Relaxed structures from a DFT study of the aqueous oxidation of the Ge-Si bond of Ge(SiH3)2F-SiH3 (a cluster model of SiGe) by H2O2; 3 further explicit waters, multistep oxidation

They can include metastable forms and fragments. Learned potentials proposed many of the starting structures.

The reactants' complex (1 F, 1 Ge, 17 H, 5 O and 3 Si atoms, singlet), relaxed in B3LYP-D4 in a continuum of water:
27
pbc="F F F"
F 2.651 0.19 2.906
Ge 1.71 -0.111 1.327
Si -0.53 0.353 2.056
Si 2.74 1.525 -0.103
Si 2.242 -2.406 0.876
O 0.443 0.034 -2.156
O 0.424 -0.758 -0.955
O -2.012 -1.801 -1.045
O -3.389 0.577 -0.667
O -1.185 2.051 -1.511
H -1.03 1.6 1.426
H -1.436 -0.768 1.708
H -0.525 0.53 3.532
H 1.741 2.51 -0.586
H 3.399 0.876 -1.263
H 3.768 2.24 0.697
H 1 -3.2 0.705
H 3.066 -2.511 -0.354
H 3.013 -2.967 2.018
H -0.128 0.82 -1.914
H -0.833 2.541 -0.752
H -2.58 -1.002 -0.938
H -2.23 -2.151 -1.923
H -3.657 0.708 0.257
H -4.195 0.726 -1.186
H -1.992 1.6 -1.17
H -0.475 -1.206 -0.988

The products' complex (1 F, 1 Ge, 17 H, 5 O and 3 Si atoms, singlet), relaxed in B3LYP-D4 in a continuum of water:
27
pbc="F F F"
F 1.901 -1.049 2.266
Ge 1.45 -0.554 0.554
Si 3.454 0.497 -0.246
Si 0.352 -2.511 -0.292
Si 0.103 2.331 1.007
O -3.447 -0.52 -0.142
O 0.194 0.682 1.033
O 0.787 0.261 -1.85
O -1.869 0.793 -1.955
O -2.01 -0.522 2.19
H 3.842 -0.136 -1.528
H 4.539 0.328 0.752
H 3.174 1.939 -0.445
H -1.014 -2.15 -0.733
H 0.291 -3.546 0.77
H 1.147 -3.014 -1.438
H 1.204 2.925 1.807
H 0.185 2.857 -0.376
H -1.203 2.7 1.602
H -3.564 -1.434 -0.443
H -1.183 -0.11 1.852
H 1.006 -0.275 -2.626
H -0.189 0.434 -1.907
H -2.026 1.737 -1.8
H -2.428 0.324 -1.284
H -1.741 -1.393 2.519
H -2.955 -0.594 0.714

An intermediate (1 F, 1 Ge, 17 H, 5 O and 3 Si atoms, singlet), relaxed in B3LYP-D4 in a continuum of water:
27
pbc="F F F"
F -0.315 -0.352 1.914
Ge -1.429 0.486 0.658
Si -2.738 1.859 2.14
Si -2.707 -1.397 -0.134
Si -0.4 1.782 -1.105
O 1.249 0.986 -0.511
O 2.416 1.508 -1.224
O 1.571 -1.452 -0.991
O 0.97 -2.605 1.226
O 4.032 -0.804 -1.534
H -3.22 1.044 3.285
H -3.912 2.417 1.42
H -1.918 2.983 2.665
H -1.793 -2.411 -0.719
H -3.659 -0.944 -1.181
H -3.475 -2.028 0.972
H -0.173 1.251 -2.48
H -1.875 2.219 -1.344
H 0.142 3.142 -0.83
H 1.36 -0.437 -0.773
H 2.752 2.176 -0.6
H 2.564 -1.438 -1.171
H 1.379 -1.985 -0.138
H 0.449 -1.854 1.593
H 0.335 -3.33 1.115
H 4.693 -0.929 -0.835
H 3.702 0.115 -1.418

An intermediate (1 F, 1 Ge, 17 H, 5 O and 3 Si atoms, singlet), relaxed in B3LYP-D4 in a continuum of water:
27
pbc="F F F"
F 0.102 -0.629 -1.637
Ge -1.867 -0.219 -1.381
Si -1.568 0.643 0.912
Si -1.657 2.055 -2.315
Si -0.885 -3.518 1.375
O 0.462 -2.629 0.852
O 0.71 -2.949 -0.542
O 1.8 3.107 -0.466
O 2.162 -0.609 1.591
O 2.115 0.561 -0.664
H -2.748 1.495 1.267
H -1.53 -0.426 1.956
H -0.36 1.485 1.162
H -1.176 2.04 -3.731
H -3.008 2.697 -2.352
H -0.776 3.053 -1.624
H -0.966 -3.156 2.805
H -2.085 -3.108 0.617
H -0.613 -4.96 1.184
H 1.537 -1.356 1.434
H 0.477 -2.091 -0.989
H 1.784 3.387 0.464
H 1.972 1.57 -0.568
H 2.16 0.135 0.281
H 1.743 -0.067 2.279
H 1.301 0.158 -1.106
H 0.915 3.33 -0.807
